Relaxed structures: amorphous Y79Al21 oxynitride with 7% N

A learned potential made each cell by melting and quenching, and DFT then relaxed it at 0 K.

A cell of the glass, with its volume free (Al8N4O54Y32), relaxed in r2SCAN+rVV10:
98
Lattice="11.1172 0 0 0 11.1172 0 0 0 11.1172" pbc="T T T"
O 7.378 1.963 0.404
O 0.061 2.724 0.555
Y 8.095 6.106 0.554
Y 4.645 5.201 0.666
O 1.005 6.911 0.77
O 7.963 8.921 0.76
O 0.039 9.752 0.852
Y 3.81 10.614 1.05
Al 5.805 2.454 1.118
O 3.269 8.413 1.265
Y 1.279 4.825 1.385
O 6.021 6.828 1.416
Y 7.306 11.062 1.383
Y 0.528 0.674 1.491
Y 9.145 2.944 1.587
O 2.756 3.161 1.551
O 6.385 4.005 1.819
O 9.403 0.781 1.886
Y 1.16 8.56 2.225
O 5.554 9.436 2.293
N 5.18 1.265 2.357
O 3.305 5.679 2.466
O 10.508 4.451 2.6
O 2.298 10.885 2.635
O 8.519 6.378 2.8
Y 7.524 8.378 3.018
Y 4.405 7.585 3.079
Y 3.024 1.949 3.347
Al 10.089 5.946 3.428
O 7.571 10.54 3.575
O 0.55 1.598 3.709
N 0.211 7.19 3.778
Y 6.251 3.076 3.898
O 8.701 2.595 3.993
O 11.037 9.951 4.025
Y 9.423 0.383 4.106
Al 3.162 4.875 4.061
O 1.486 4.472 4.444
Y 5.393 10.733 4.362
O 6.127 7.559 4.528
O 3.451 8.989 4.477
Y 10.754 3.295 4.611
N 4.175 3.506 4.603
Al 10.494 8.471 4.789
O 8.765 8.435 5.012
O 9.841 5.315 5.111
O 3.499 0.727 5.18
O 3.64 6.143 5.204
Y 1.853 10.481 5.182
O 6.213 1.389 5.337
Y 7.702 6.07 5.325
N 6.592 4.26 5.825
Y 0.868 6.149 5.802
Al 4.861 4.959 6.154
O 9.375 0.898 6.337
O 0.25 8.246 6.304
Y 4.193 8.095 6.376
Y 7.761 2.383 6.582
O 5.7 9.829 6.577
Y 4.458 2.072 6.661
Y 7.683 8.864 7.029
O 0.656 10.934 7.031
O 5.331 6.391 7.223
O 2.736 9.536 7.189
O 8.153 6.788 7.283
O 3.916 4.068 7.393
Al 1.35 8.517 7.616
Al 10.167 0.023 7.672
O 0.125 5.094 7.691
O 2.243 6.97 7.672
O 6.362 1.721 8.157
O 9.153 9.803 8.232
O 8.803 3.365 8.287
Y 2.208 4.841 8.423
O 3.676 1.064 8.541
Y 9.265 5.593 8.6
Al 5.877 6.663 8.846
Y 5.272 10.729 8.754
O 1.492 2.817 8.928
O 6.379 8.397 8.948
Y 1.876 11.01 8.961
O 10.604 0.616 9.311
O 0.857 8.869 9.253
Y 10.59 2.732 9.568
Y 7.053 3.218 9.69
O 6.891 5.489 9.712
O 3.655 9.58 9.969
O 4.567 6.762 10.1
O 9.414 7.012 10.223
Y 9.9 9.096 10.324
Y 2.472 7.663 10.404
Y 2.932 2.56 10.524
O 2.567 4.966 10.577
O 5.037 3.163 10.794
O 8.965 4.21 10.848
O 5.832 10.757 10.878
O 2.203 0.632 11.08
Y 5.73 8.524 11.106

A cell of the glass, with its volume free (Al9N4O54Y31), relaxed in r2SCAN+rVV10:
98
Lattice="11.1069 0 0 0 11.1069 0 0 0 11.1069" pbc="T T T"
O 3.847 4.837 0.03
O 6.608 9.725 0.83
Al 8.201 2.223 0.886
Y 5.418 3.643 0.914
O 8.668 3.927 0.869
O 2.921 10.476 0.888
O 0.551 2.801 1.002
O 0.081 0.043 1.139
O 3.875 7.562 1.084
Y 4.985 0.251 1.287
Y 10.834 6.809 1.314
O 6.726 5.56 1.403
O 6.607 1.858 1.521
N 3.641 2.329 1.513
Y 2.105 4.235 1.488
Y 6.068 7.722 1.466
Y 8.942 10.267 1.563
O 9.071 1.363 2.09
Al 8.148 4.894 2.26
Y 1.266 9.802 2.294
O 10.263 8.667 2.4
O 1.447 6.124 2.571
O 9.496 5.853 2.84
Y 0.051 1.744 2.948
O 7.55 3.863 3.516
O 6.727 7.844 3.505
O 4.728 10.992 3.54
O 1.74 0.393 3.587
N 1.509 3.325 3.565
O 8.002 10.364 3.57
Y 7.485 1.559 3.721
Y 3.374 2.11 3.703
Y 3.178 7.068 3.788
Y 8.859 7.728 4.058
O 1.606 8.717 4.238
O 4.308 5.113 4.276
Y 0.478 5.084 4.387
O 9.576 1.621 4.742
O 5.423 2.534 4.772
Y 6.123 9.649 4.799
O 4.233 8.482 5.147
Y 6.333 4.649 5.197
Y 2.884 10.304 5.177
O 10.288 6.657 5.421
N 2.116 6.184 5.572
O 7.016 0.576 5.696
Al 3.429 4.987 5.867
O 7.63 6.307 5.882
O 8.51 8.864 5.927
Al 5.563 1.459 6.13
Al 9.53 2.703 6.102
O 10.806 3.896 6.262
Y 0.81 7.71 6.289
Y 8.958 10.93 6.318
O 4.454 0.148 6.392
O 8.009 3.517 6.473
O 1.623 0.562 6.721
O 2.932 3.576 6.77
Al 7.551 7.74 6.894
O 4.794 5.493 6.963
Y 9.365 5.454 7.126
O 6.176 8.704 7.191
O 2.296 9.112 7.154
O 9.858 1.613 7.434
Y 4.206 7.806 7.434
Y 1.192 2.509 7.512
O 5.473 2.292 7.679
Al 1.267 10.361 7.815
O 10.695 9.822 7.87
O 7.918 0.098 8.307
O 0.115 6.614 8.28
O 8.274 7.135 8.381
Y 4.052 0.543 8.551
Y 7.5 2.47 8.58
Y 4.242 4.002 8.669
O 8.903 4.342 8.99
O 4.433 9.464 9.072
O 2.939 2.331 9.248
N 3.033 6.818 9.298
Y 9.926 0.388 9.388
O 1.859 10.772 9.404
O 0.316 2.057 9.515
Y 9.912 8.143 9.46
Al 1.285 6.486 9.644
Y 6.636 9.87 9.611
O 6.193 3.829 9.906
O 5.52 0.566 10.155
Y 7.539 5.679 10.194
O 5.807 7.042 10.334
O 8.701 1.854 10.395
Y 2.804 8.999 10.391
O 8.957 9.814 10.443
Y 10.391 3.66 10.505
Al 4.144 6.501 10.715
O 0.756 7.976 10.652
O 0.768 5.277 10.842
Y 1.844 1.29 11.081
O 9.145 6.836 11.062

A cell of the glass, with its volume free (Al8N4O54Y32), relaxed in r2SCAN+rVV10:
98
Lattice="11.0701 0 0 0 11.0701 0 0 0 11.0701" pbc="T T T"
O 2.526 4.148 0.091
Y 1.11 7.78 0.063
Y 1.308 2.263 0.272
O 7.914 3.442 0.282
Y 6.872 5.382 0.337
O 7.156 7.918 0.349
O 3.364 0.974 0.535
O 9.188 6.33 0.48
Y 6.575 10.411 0.81
O 10.522 3.423 0.998
O 6.432 1.444 1.32
O 4.611 6.535 1.267
Y 10.632 10.662 1.296
O 4.744 9.29 1.451
O 1.252 9.311 1.662
O 1.296 6.359 1.759
O 1.087 0.975 2.008
O 4.726 3.389 2.088
Y 3.178 4.956 2.095
Y 8.48 2.805 2.337
Y 2.908 10.656 2.356
Y 10.939 4.899 2.526
O 7.471 5.173 2.481
Al 4.679 7.834 2.488
Y 8.145 7.376 2.555
O 9.771 9.029 2.684
O 7.305 9.671 2.681
Al 5.566 1.993 2.766
N 9.463 0.852 2.976
O 3.068 8.135 3.213
O 1.587 3.722 3.388
Al 8.795 10.319 3.389
O 4.815 0.577 3.454
Y 0.58 7.955 3.471
O 9.852 6.446 3.666
N 5.914 7.353 3.793
Y 0.341 1.665 3.944
O 6.796 2.666 3.879
O 9.877 3.524 3.91
Y 6.112 5.033 4.227
O 2.109 0.13 4.387
O 3.916 5.197 4.388
Y 6.208 9.355 4.744
O 8.231 10.367 5.03
O 1.428 6.406 5.097
Y 3.481 7.289 5.083
O 11.019 9.052 5.199
Y 2.171 4.277 5.448
Y 3.984 0.646 5.464
Y 7.892 1.469 5.46
Y 9.468 5.088 5.525
O 4.206 9.456 5.462
O 0.189 1.078 6.127
O 7.292 5.311 6.082
O 3.233 2.551 6.258
Y 1.357 10.212 6.32
O 8.837 3.071 6.537
Y 9.288 9.149 6.563
N 5.939 1.426 6.725
O 0.253 4.47 6.688
O 9.541 6.934 6.802
O 2.52 8.016 6.936
N 6.606 8.944 6.916
Y 0.71 6.885 7.338
Al 4.469 2.468 7.533
O 3.164 10.802 7.541
Y 10.707 2.525 7.602
O 5.187 4.09 7.603
Y 4.353 8.913 7.641
O 8.82 0.096 7.659
Y 7.357 6.964 7.703
O 0.091 9.185 7.893
Y 7.291 3.553 7.996
Y 6.735 10.957 8.224
O 2.813 5.262 8.351
O 5.168 6.922 8.635
Al 4.527 5.258 8.72
O 8.521 8.479 9.002
O 3.761 1.991 9.083
O 9.133 2.66 9.203
O 7.897 5.347 9.229
Y 10.04 10.356 9.305
O 0.65 3.381 9.427
O 6.567 1.838 9.53
Al 1.767 4.72 9.626
O 0.568 6.076 9.664
O 5.303 10.005 9.728
Y 2.954 10.982 9.712
O 2.831 8.672 10.051
O 0.705 0.367 10.224
O 5.178 4.66 10.249
Y 9.841 4.554 10.251
Al 8.07 1.932 10.419
Al 8.789 7.823 10.609
Y 4.797 7.996 10.638
O 8.585 0.287 10.891
Y 4.833 2.559 10.913
O 10.217 8.846 10.959

A cell of the glass, with its volume free (Al9N4O54Y31), relaxed in r2SCAN+rVV10:
98
Lattice="11.016 0 0 0 11.016 0 0 0 11.016" pbc="T T T"
O 1.096 4.058 0.359
Al 8.812 8.135 0.401
O 3.555 10.075 0.358
Y 7.741 0.107 0.502
O 9.406 1.855 0.467
Y 10.305 5.476 0.598
Y 10.77 10.714 0.641
Al 4.499 3.25 0.686
O 5.404 6.744 1.029
O 8.238 5.103 1.058
O 5.707 0.326 1.196
Y 2.579 0.862 1.278
Y 5.405 9.039 1.325
O 6.129 3.223 1.369
O 10.253 7.708 1.353
O 7.621 8.813 1.435
O 2.167 6.165 1.517
Al 3.893 6.44 2.015
O 3.569 2.658 2.068
O 1.193 10.136 2.112
O 9.092 0.055 2.377
Y 6.605 5.275 2.448
O 0.865 1.793 2.521
Y 1.803 4.012 2.544
O 3.602 8.136 2.461
Y 1.239 8.002 2.574
Y 9.718 2.344 2.807
O 10.582 4.466 2.767
Y 5.419 1.385 2.985
N 4.399 5.202 3.25
Y 8.338 9.228 3.444
O 6.078 9.708 3.439
O 3.542 0.445 3.811
O 7.934 3.742 3.756
O 7.793 6.926 3.852
Y 0.985 0.108 4.203
Y 4.159 9.18 4.321
Y 9.28 5.438 4.406
O 0.221 6.861 4.46
O 2.009 9.051 4.513
O 1.808 4.315 4.914
O 10.428 1.789 4.973
N 10.44 9.505 4.957
N 6.322 1.199 5.066
Y 3.799 5.351 5.368
Y 6.76 3.318 5.606
Al 0.886 5.673 5.585
O 4.712 7.37 5.57
Al 0.871 8.31 5.601
O 7.725 9.388 5.674
Al 6.46 10.618 5.919
Y 4.06 1.174 5.993
Y 6.874 7.248 5.973
O 7.611 5.25 6.136
O 4.56 3.444 6.172
O 2.079 6.755 6.207
O 1.894 0.91 6.292
O 10.549 4.823 6.34
Al 9.411 8.986 6.333
O 4.812 10.076 6.268
Y 0.855 2.905 6.5
Y 9.253 0.899 6.597
N 9.023 7.464 7.227
O 7.944 2.583 7.313
O 1.134 8.784 7.328
Y 3.692 7.972 7.529
O 7.199 10.989 7.548
O 9.778 10.079 7.734
O 10.771 1.671 7.94
O 5.076 1.594 8
O 5.999 7.748 8.047
Y 8.772 5.316 8.054
O 3.984 5.731 8.138
Al 6.826 1.564 8.186
Y 1.133 10.845 8.214
O 1.927 3.572 8.45
Y 4.176 3.573 8.562
Y 7.644 9.054 8.713
O 3.22 10.068 8.716
Y 10.635 8.065 8.913
O 6.696 4.589 9.121
O 0.28 6.264 9.699
O 9.572 4.167 9.765
Y 5.574 6.354 9.779
Y 4.843 0.227 9.86
O 6.979 1.448 9.902
Y 0.21 2.74 9.901
O 3.357 7.575 9.876
Y 2.251 5.577 10.042
O 8.476 7.179 9.983
O 0.952 9.316 10.146
Al 2.69 9.158 10.179
O 6.277 9.607 10.269
O 1.162 0.872 10.493
O 3.92 2.05 10.54
O 9.192 9.656 10.48
Y 7.753 3.435 10.73
O 4.208 4.649 10.675

A cell of the glass, with its volume free (Al8N4O54Y32), relaxed in r2SCAN+rVV10:
98
Lattice="11.1669 0 0 0 11.1669 0 0 0 11.1669" pbc="T T T"
Y 0.996 6.003 0.226
O 10.032 5.534 0.329
O 1.108 1.963 0.432
O 6.736 2.754 0.522
Y 2.989 3.212 0.509
Y 5.761 5.787 0.709
Al 3.945 8.016 0.786
O 0.025 8.081 0.95
Y 8.722 3.886 0.974
O 3.182 9.527 1.011
O 9.461 10.962 1.132
O 2.723 6.914 1.347
Y 5.157 10.414 1.786
O 1.535 4.512 1.86
Y 9.213 7.131 1.917
O 4.609 4.197 2.002
O 5.203 8.039 2.04
Y 11.005 1.28 2.11
O 7.519 5.568 2.071
O 1.317 10.831 2.214
O 7.044 0.378 2.251
O 4.04 1.088 2.335
Y 5.776 2.326 2.431
Y 1.438 8.674 2.443
Al 8.518 10.639 2.595
N 9.73 3.039 2.791
Y 3.118 5.482 3.012
O 8.567 8.96 3.057
N 10.601 6.532 3.632
Y 0.262 4.24 3.686
O 9.505 0.137 3.922
O 4.955 6.256 3.851
Al 4.753 8.041 3.88
O 4.685 9.859 3.88
Y 2.64 0.533 3.956
O 1.071 2.026 4.065
Y 6.733 5.133 4.071
O 2.915 7.762 4.124
O 6.938 2.916 4.23
O 0.828 9.378 4.526
Y 8.963 2.139 4.64
Y 9.932 9.168 4.808
O 2.311 4.661 4.874
Al 9.682 6.168 5.155
O 7.944 6.457 5.222
O 4.051 1.687 5.304
Al 2.193 8.767 5.43
O 9.864 4.439 5.63
O 5.181 7.979 5.727
O 5.485 4.684 5.927
Y 3.715 6.044 6.03
Y 5.137 10.222 5.994
O 2.823 10.321 5.986
O 6.829 0.469 6.114
Y 5.829 2.507 6.209
O 10.304 7.301 6.403
Y 2.583 2.898 6.542
O 2.209 7.728 6.845
O 9.164 2.221 6.944
Y 6.599 6.495 7.038
O 9.845 9.915 6.965
Al 9.266 3.95 7.272
O 2.451 4.852 7.566
Y 8.305 0.363 7.698
Al 9.544 8.311 7.698
O 1.188 1.81 7.762
O 7.677 4.534 7.834
Y 0.744 6.319 7.839
Y 1.153 10.827 7.862
O 4.499 2.554 7.958
O 4.574 6.242 8.123
N 7.948 7.684 8.227
O 5.456 9.672 8.153
O 10.405 4.667 8.443
Y 3.646 8.332 8.683
O 6.886 1.515 8.987
O 10.658 7.836 9.025
N 2.833 10.337 9.11
Y 4.74 0.486 9.177
Al 3.237 5.25 9.165
Y 6.199 3.558 9.427
O 2.211 6.741 9.547
Y 8.905 6.15 9.634
O 8.462 10.405 9.584
Y 0.196 2.609 9.67
Y 6.836 8.881 9.833
O 0.194 11.126 9.807
O 1.783 4.255 10.115
O 4.408 4.597 10.376
O 7.245 5.15 10.52
O 9.42 2.429 10.647
O 4.931 7.663 10.569
Y 10.141 9.457 10.681
O 3.73 1.44 10.766
O 5.963 10.659 10.903
Y 7.802 0.863 11.026
Y 2.115 0.002 11.107
O 8.409 7.941 11.113

A cell of the glass, with its volume free (Al8N4O54Y32), relaxed in r2SCAN+rVV10:
98
Lattice="11.0787 0 0 0 11.0787 0 0 0 11.0787" pbc="T T T"
O 8.009 8.237 0.048
O 7.633 11.061 0.208
Al 3.825 8.95 0.278
Y 0.13 6.271 0.374
Y 10.765 2.281 0.625
Y 7.465 6.196 0.646
Al 6.984 9.477 0.636
Al 3.856 6.171 0.688
O 7.494 4.014 1.058
O 0.229 0.37 1.385
O 5.445 1.509 1.534
O 2.305 6.221 1.527
Y 5.205 3.625 1.614
N 10.758 8.13 1.629
O 10.98 4.363 1.675
O 5.376 6.139 1.679
O 3.871 8.908 2.062
O 9.303 2.048 2.426
O 3.168 3.09 2.429
O 7.03 9.349 2.361
Y 1.726 8.672 2.481
Y 7.447 0.682 2.619
Y 3.459 0.924 2.85
Y 8.988 4.133 2.853
O 7.892 6.339 2.933
Y 9.052 8.436 3.013
Y 1.78 4.712 3.069
Al 6.148 6.01 3.268
Y 10.881 0.687 3.597
O 6.072 4.267 3.631
O 1.786 10.665 3.586
O 5.373 0.123 3.68
O 9.068 10.569 3.651
Y 5.317 8.983 3.826
O 1.593 7.332 4.126
O 0.867 2.718 4.383
O 11.068 5.319 4.442
O 7.311 1.463 4.725
N 5.397 6.723 4.711
O 3.558 1.257 5.02
O 9.177 3.597 4.984
O 3.392 4.842 4.972
O 9.762 7.898 4.99
Al 5.511 1.187 5.111
Al 5.238 4.652 5.225
Al 0.176 6.948 5.168
Al 10.867 3.808 5.285
O 6.93 9.079 5.39
O 3.814 9.217 5.512
Y 3.122 7.048 5.686
Y 8.321 10.739 5.801
O 10.928 10.808 5.836
O 5.294 2.864 5.86
Y 7.541 7.033 5.92
Y 2.15 10.73 5.877
Y 2.627 3.065 6.011
Y 7.715 3.026 6.415
O 5.91 0.329 6.622
O 6.438 5.011 6.589
N 0.954 7.076 6.836
O 0.585 3.769 6.86
O 8.833 1.285 7.24
O 9.176 6.693 7.337
Y 5.24 9.323 7.26
O 2.207 1.402 7.418
Y 10.751 9.097 7.422
O 3.866 7.395 7.705
O 6.52 7.607 7.802
O 1.806 9.671 7.819
Y 4.754 1.792 7.904
O 3.796 3.972 7.901
O 8.537 9.585 7.918
O 9.226 3.845 7.982
Y 10.773 2.047 8.128
Y 10.809 5.564 8.11
Y 5.227 5.834 8.364
O 4.412 10.782 8.744
Y 8.322 7.557 9.048
Y 2.13 7.771 8.986
O 6.625 2.026 9.128
O 10.725 10.966 9.149
Y 8.457 0.328 9.179
Y 2.216 0.216 9.35
O 10.811 7.972 9.487
Y 2.649 3.756 9.732
O 1.386 5.648 9.683
Y 8.048 3.777 9.821
O 6.816 5.691 9.754
O 1.011 2.347 9.921
O 3.745 1.855 10.013
O 9.391 2.106 10.096
O 9.362 5.638 10.436
O 3.943 7.373 10.525
Y 5.475 0.716 10.618
N 2.137 9.498 10.873
O 4.166 4.627 11.001
O 5.4 9.644 11.04
Y 10.975 9.683 11.055
